Relaxed crystal structures

TlIn3P4 (P-43m), relaxed in r2SCAN:
{"group": "P-43m", "cell": {"a": 5.939}, "sites": [["Tl", "1a", 0, 0, 0], ["In", "3c", 0, 0.5, 0.5], ["P", "4e", 0.2534, 0.2534, 0.2534]]}

In12Ga4BiP15 (I-43m), relaxed in r2SCAN:
{"group": "I-43m", "cell": {"a": 11.692}, "sites": [["Bi", "2a", 0, 0, 0], ["Ga", "8c", 0.1331, 0.1331, 0.1331], ["In", "24g", 0.3773, 0.3773, 0.1299], ["P", "24g", 0.2472, 0.2472, 0.0102], ["P", "6b", 0, 0.5, 0.5]]}

In9Ga4BiP12 (R3), relaxed in r2SCAN:
{"group": "R3", "cell": {"a": 14.866, "c": 10.097}, "sites": [["Bi", "3a", 0, 0, -0.001], ["Ga", "3a", 0, 0, 0.2662], ["Ga", "9b", 0.1916, 0.136, 0.9105], ["P", "9b", 0.1249, 0.9553, 0.3374], ["P", "9b", 0.1854, 0.1306, 0.6761], ["P", "9b", 0.2309, 0.3005, 0.9962], ["P", "9b", 0.3033, 0.0778, 0.993], ["In", "9b", 0.2256, 0.3011, 0.2497], ["In", "9b", 0.3081, 0.0806, 0.2461], ["In", "9b", 0.1261, 0.9475, 0.5908]]}

In12Ga4BiP15 (P-4m2), relaxed in r2SCAN:
{"group": "P-4m2", "cell": {"a": 8.263, "c": 11.711}, "sites": [["Bi", "1a", 0, 0, 0], ["P", "1b", 0.5, 0.5, 0], ["P", "1c", 0.5, 0.5, 0.5], ["P", "1d", 0, 0, 0.5], ["P", "2g", 0, 0.5, 0.9855], ["P", "2g", 0, 0.5, 0.4941], ["P", "8l", 0.2527, 0.2413, 0.2442], ["Ga", "4j", 0.2659, 0, 0.1326], ["In", "4k", 0.2464, 0.5, 0.1204], ["In", "4j", 0.2453, 0, 0.6301], ["In", "4k", 0.2483, 0.5, 0.6249]]}
